Relaxed point defects in AsP3In4 (Pmn21)

Each is one defect in a periodic cell, named by the atoms that it adds and removes. Nearby atoms may have rearranged, and its site needn't be the most stable one. Unless it was free, the lattice is the bulk crystal's, which may come from another functional.

One In vacancy (As8In31P24, net moment 0.9 μB), relaxed in r2SCAN+rVV10:
63
Lattice="8.3741 7.2513 -6.8795 0 -14.5026 0 -16.7482 -14.5026 0" pbc="T T T"
P -2.116 -12.09 -6.864
P 2.115 -11.797 -6.875
P 3.965 -8.646 -6.866
P 6.306 2.413 -6.864
As 8.326 6.082 -6.879
P -6.281 -19.293 -6.817
In -10.42 -19.336 -4.314
In -6.296 -18.607 -4.284
In -4.372 -16.118 -4.333
In -10.356 -12.113 -4.301
In -6.318 -12.12 -4.315
In -2.134 -12.134 -4.3
In 2.053 -12.034 -4.301
In 4.203 -8.578 -4.289
In -4.233 -8.426 -4.313
In -2.055 -4.847 -4.302
In 2.059 -4.831 -4.325
In 4.178 -1.235 -4.328
In -8.214 -15.988 -4.24
In -0.01 -8.504 -4.22
In -8.309 -8.319 -4.236
In -0.007 -1.169 -4.25
P -8.216 -20.326 -3.489
P -10.486 -16.937 -3.451
P -8.323 -13.466 -3.476
As -4.254 -13.536 -3.484
P -10.38 -9.669 -3.458
P -6.285 -9.693 -3.455
P -2.157 -9.691 -3.456
As -4.332 -5.885 -3.494
As -12.555 -13.269 -3.424
P -0.008 -13.251 -3.43
P 2.091 -9.672 -3.428
P 0.005 -6.071 -3.449
As 4.197 -6.092 -3.448
P -2.085 -2.44 -3.448
P 2.083 -2.424 -3.445
In -14.613 -24.206 -0.911
In -8.351 -20.353 -0.941
In -10.471 -16.967 -0.899
In -14.616 -16.916 -0.874
In -4.265 -13.4 -0.855
In -8.304 -13.308 -0.927
In -0.002 -13.181 -0.857
In -10.454 -9.689 -0.887
In -6.239 -9.658 -0.893
In -2.179 -9.696 -0.883
In 0.018 -6.014 -0.883
In -4.187 -5.948 -0.871
In -2.182 -2.467 -0.896
In -12.567 -20.596 -0.804
P -6.21 -16.961 -0.846
In -12.562 -13.251 -0.774
P -12.548 -23.022 -0.011
P -14.643 -19.327 -0.004
As -8.165 -15.849 0.001
P -12.518 -15.695 -0.001
P -10.393 -12.116 -0.004
P -6.273 -12.066 -0.01
P -2.18 -12.126 -0.011
As -0.009 -8.491 -0.004
P -4.212 -8.384 -0.014
As -8.341 -8.345 -0.016
